Relaxed structures: I4/mmm Ba4Sb2O(001) on Fd-3m C(100)

2 cells of Ba4Sb2O(001) on 9 of C(100), with [110] along [011]; the film is strained by +1.7% and +1.7% in the plane and −0.8% along its normal. The learned potential PET-MAD placed the film on the substrate, for up to three pairs of terminations. DFT then relaxed up to 6 Å on each side of the interface, with the rest of the substrate held and the rest of the film rigid, and the same atoms of each slab alone.

The interface (24 Ba, 144 C, 18 H, 6 O and 12 Sb atoms), relaxed in r2SCAN+rVV10:
204
Lattice="7.5494 0 0 0 7.5494 0 0 0 53.76" pbc="T T F"
H 2.271 1.26 6.918
H 4.787 1.26 6.918
H 7.304 1.26 6.918
H 2.271 3.776 6.918
H 4.787 3.776 6.918
H 7.304 3.776 6.918
H 2.271 6.293 6.918
H 4.787 6.293 6.918
H 7.304 6.293 6.918
H 1.154 1.255 7.683
H 3.671 1.255 7.683
H 6.187 1.255 7.683
H 1.154 3.772 7.683
H 3.671 3.772 7.683
H 6.187 3.772 7.683
H 1.154 6.288 7.683
H 3.671 6.288 7.683
H 6.187 6.288 7.683
C 0.148 1.259 7.935
C 2.665 1.259 7.935
C 5.181 1.259 7.935
C 0.148 3.775 7.935
C 2.665 3.775 7.935
C 5.181 3.775 7.935
C 0.148 6.292 7.935
C 2.665 6.292 7.935
C 5.181 6.292 7.935
C 2.511 0.001 8.77
C 5.028 0.001 8.77
C 7.544 0.001 8.77
C 2.511 2.517 8.77
C 5.028 2.517 8.77
C 7.544 2.517 8.77
C 2.511 5.034 8.77
C 5.028 5.034 8.77
C 7.544 5.034 8.77
C 1.256 0 9.669
C 3.773 0 9.669
C 6.289 0 9.669
C 1.256 2.517 9.669
C 3.773 2.517 9.669
C 6.289 2.517 9.669
C 1.256 5.033 9.669
C 3.773 5.033 9.669
C 6.289 5.033 9.669
C 1.259 1.258 10.553
C 3.775 1.258 10.553
C 6.292 1.258 10.553
C 1.259 3.775 10.553
C 3.775 3.775 10.553
C 6.292 3.775 10.553
C 1.259 6.291 10.553
C 3.775 6.291 10.553
C 6.292 6.291 10.553
C 0 1.258 11.441
C 2.516 1.258 11.441
C 5.033 1.258 11.441
C 0 3.774 11.441
C 2.516 3.774 11.441
C 5.033 3.774 11.441
C 0 6.291 11.441
C 2.516 6.291 11.441
C 5.033 6.291 11.441
C 0 0 12.326
C 2.517 0 12.326
C 5.033 0 12.326
C 0 2.517 12.326
C 2.517 2.517 12.326
C 5.033 2.517 12.326
C 0 5.033 12.326
C 2.517 5.033 12.326
C 5.033 5.033 12.326
C 1.258 0 13.216
C 3.775 0 13.216
C 6.291 0 13.216
C 1.258 2.517 13.216
C 3.775 2.517 13.216
C 6.291 2.517 13.216
C 1.258 5.033 13.216
C 3.775 5.033 13.216
C 6.291 5.033 13.216
C 1.258 1.258 14.106
C 3.775 1.258 14.106
C 6.291 1.258 14.106
C 1.258 3.775 14.106
C 3.775 3.775 14.106
C 6.291 3.775 14.106
C 1.258 6.291 14.106
C 3.775 6.291 14.106
C 6.291 6.291 14.106
C 0 1.258 14.995
C 2.517 1.258 14.995
C 5.033 1.258 14.995
C 0 3.775 14.995
C 2.517 3.775 14.995
C 5.033 3.775 14.995
C 0 6.291 14.995
C 2.517 6.291 14.995
C 5.033 6.291 14.995
C 0 0 15.885
C 2.517 0 15.885
C 5.033 0 15.885
C 0 2.517 15.885
C 2.517 2.517 15.885
C 5.033 2.517 15.885
C 0 5.033 15.885
C 2.517 5.033 15.885
C 5.033 5.033 15.885
C 1.258 0 16.775
C 3.775 0 16.775
C 6.291 0 16.775
C 1.258 2.517 16.775
C 3.775 2.517 16.775
C 6.291 2.517 16.775
C 1.258 5.033 16.775
C 3.775 5.033 16.775
C 6.291 5.033 16.775
C 1.247 1.259 17.649
C 3.786 3.774 17.648
C 1.249 6.291 17.648
C 3.784 6.291 17.648
C 3.785 1.262 17.651
C 6.291 1.259 17.697
C 1.249 3.771 17.65
C 6.287 3.774 17.696
C 6.292 6.291 17.693
C 2.515 1.265 18.474
C 2.518 3.769 18.473
C 2.516 6.29 18.476
C 0.004 1.262 18.601
C 5.03 1.262 18.607
C 0.001 3.771 18.603
C 5.027 3.775 18.603
C 0.005 6.294 18.599
C 5.029 6.288 18.598
C 2.517 0.015 19.298
C 2.516 2.518 19.321
C 2.514 5.017 19.3
C 0.028 0.004 19.505
C 0.025 2.509 19.524
C 5.007 2.527 19.525
C 0.038 5.037 19.502
C 5.006 5.032 19.507
C 4.994 7.543 19.503
C 1.362 0.024 20.309
C 3.674 0.004 20.297
C 1.355 2.506 20.318
C 3.676 2.527 20.318
C 1.357 5.029 20.299
C 3.672 5.01 20.309
C 6.292 2.516 20.488
C 6.297 5.037 20.466
C 6.287 7.544 20.465
C 1.798 6.286 21.007
C 3.235 6.296 21.007
C 1.733 1.269 21.123
C 3.315 1.258 21.096
C 1.718 3.774 21.095
C 3.299 3.764 21.123
C 6.29 6.291 21.247
C 6.293 1.25 21.308
C 6.288 3.781 21.308
Sb 4.629 1.243 22.882
Sb 0.405 3.79 22.883
Ba 0.408 0.147 23.004
Ba 4.624 4.884 23.005
Ba 2.518 2.511 25.506
Ba 6.292 2.513 25.704
Ba 2.516 6.286 25.755
Ba 6.293 6.286 25.826
O 0.65 0.591 26.001
O 4.383 4.433 26.002
Sb 4.406 0.624 28.084
Sb 0.631 4.398 28.084
Ba 0.628 0.625 28.678
Ba 4.402 4.4 28.678
Ba 4.402 0.626 31.574
Ba 0.627 4.401 31.574
Sb 0.625 0.624 32.169
Sb 4.399 4.398 32.169
O 4.404 0.626 34.646
Ba 2.515 2.512 34.645
Ba 6.292 2.512 34.644
O 0.629 4.401 34.646
Ba 2.517 6.286 34.644
Ba 6.29 6.287 34.645
Sb 0.631 0.624 37.123
Sb 4.406 4.398 37.123
Ba 4.402 0.625 37.717
Ba 0.628 4.4 37.717
Ba 0.627 0.626 40.613
Ba 4.402 4.401 40.613
Sb 4.399 0.624 41.208
Sb 0.625 4.398 41.208
Ba 2.519 2.509 43.808
Ba 6.294 2.513 43.809
Ba 2.52 6.288 43.809
Ba 6.293 6.283 43.808
O 0.635 0.629 44.13
O 4.41 4.403 44.13
Sb 4.407 0.621 46.193
Sb 0.633 4.396 46.193
Ba 0.632 0.626 46.742
Ba 4.407 4.4 46.742

The strained slab of I4/mmm Ba4Sb2O(001) alone (24 Ba, 6 O and 12 Sb atoms), relaxed in r2SCAN+rVV10:
42
Lattice="7.5494 0 0 0 7.5494 0 0 0 38.4" pbc="T T F"
Ba 0.625 0.623 7.143
Ba 4.4 4.398 7.143
Sb 4.4 0.622 7.628
Sb 0.625 4.396 7.628
O 0.626 0.623 9.742
O 4.4 4.398 9.742
Ba 2.513 2.508 10.039
Ba 6.286 2.509 10.039
Ba 2.512 6.284 10.039
Ba 6.288 6.283 10.039
Sb 4.398 0.622 12.642
Sb 0.624 4.397 12.642
Ba 0.62 0.624 13.236
Ba 4.395 4.398 13.236
Ba 4.395 0.624 16.132
Ba 0.62 4.399 16.132
Sb 0.617 0.622 16.727
Sb 4.392 4.397 16.727
O 4.396 0.625 19.204
Ba 2.508 2.51 19.203
Ba 6.285 2.51 19.202
O 0.622 4.4 19.204
Ba 2.51 6.285 19.202
Ba 6.283 6.285 19.203
Sb 0.624 0.622 21.681
Sb 4.398 4.397 21.681
Ba 4.395 0.624 22.275
Ba 0.62 4.398 22.275
Ba 0.62 0.624 25.171
Ba 4.395 4.399 25.171
Sb 4.392 0.622 25.766
Sb 0.617 4.397 25.766
Ba 2.511 2.507 28.366
Ba 6.287 2.511 28.367
Ba 2.512 6.286 28.367
Ba 6.286 6.282 28.366
O 0.628 0.627 28.688
O 4.403 4.402 28.688
Sb 4.4 0.62 30.751
Sb 0.625 4.394 30.751
Ba 0.624 0.624 31.3
Ba 4.399 4.399 31.3
